Relaxed surfaces of AuMnS2 (P-6m2)

Miller indices refer to the conventional cell with roughly a = 3.4 Å, c = 7.6 Å. A slab's termination, or an adsorbate's site, needn't be the most stable one. Unless it was free, the lattice is the bulk crystal's, which may come from another functional.

A (11-20) slab (8 Au, 8 Mn and 16 S atoms), relaxed in r2SCAN:
32
Lattice="5.8541 0 0 0 7.4314 0 0 0 26.6511" pbc="T T F"
S 2.926 2.231 7.066
S 2.926 5.2 7.066
Au 3.048 0 7.634
Mn 4.56 3.716 7.624
Mn 1.852 3.716 8.515
Au 0.062 0 8.716
S 0.033 2.283 8.862
S 0.033 5.148 8.862
S 2.936 2.298 10.655
S 2.936 5.134 10.655
Au 3.031 0 10.85
Mn 4.796 3.716 10.893
Mn 1.9 3.716 12.234
Au 0.096 0 12.292
S 0.024 2.295 12.445
S 0.024 5.136 12.445
S 2.951 2.295 14.207
S 2.951 5.136 14.207
Au 3.023 0 14.359
Mn 4.827 3.716 14.417
Au 0.105 0 15.802
Mn 1.869 3.716 15.759
S 0.009 2.298 15.996
S 0.009 5.134 15.996
S 2.96 2.283 17.79
S 2.96 5.148 17.79
Au 2.989 0 17.936
Mn 4.779 3.716 18.137
Au 0.121 0 19.018
Mn 1.633 3.716 19.028
S 5.853 2.231 19.585
S 5.853 5.2 19.585

A (21-30) slab (10 Au, 10 Mn and 20 S atoms, net moment 0.2 μB), relaxed in r2SCAN with the first 16 atoms held:
40
Lattice="7.4314 0 0 0 9.1785 0 0 0 24.7898" pbc="T T F"
S 2.297 8.682 10.522
S 5.135 8.682 10.522
Au 0 8.637 10.576
Mn 3.716 1.496 10.887
S 2.297 5.454 11.649
S 5.135 5.454 11.649
Au 0 5.409 11.703
Mn 3.716 7.446 12.014
Au 0 2.181 12.83
S 2.297 2.226 12.776
S 5.135 2.226 12.776
Mn 3.716 4.218 13.141
S 2.297 8.176 13.903
S 5.135 8.176 13.903
Au 0 8.131 13.958
Mn 3.716 0.99 14.268
S 2.243 0.01 7.111
S 5.188 0.01 7.111
Au 0 0.059 7.636
Mn 3.716 1.528 7.964
S 2.259 5.983 8.199
S 5.172 5.983 8.199
Mn 3.716 7.814 8.4
Au 0 6.174 8.674
S 2.287 2.786 9.329
S 5.145 2.786 9.329
Au 0 2.622 9.354
Mn 3.716 4.861 9.629
Au 0 4.792 15.131
S 2.275 4.966 15.101
S 5.157 4.966 15.101
Mn 3.716 7.06 15.522
Mn 3.716 3.549 16.115
Au 0 1.738 16.246
S 2.264 1.773 16.406
S 5.167 1.773 16.406
Au 0 7.918 16.948
Mn 3.716 0.2 17.277
S 2.249 7.631 17.359
S 5.183 7.631 17.359
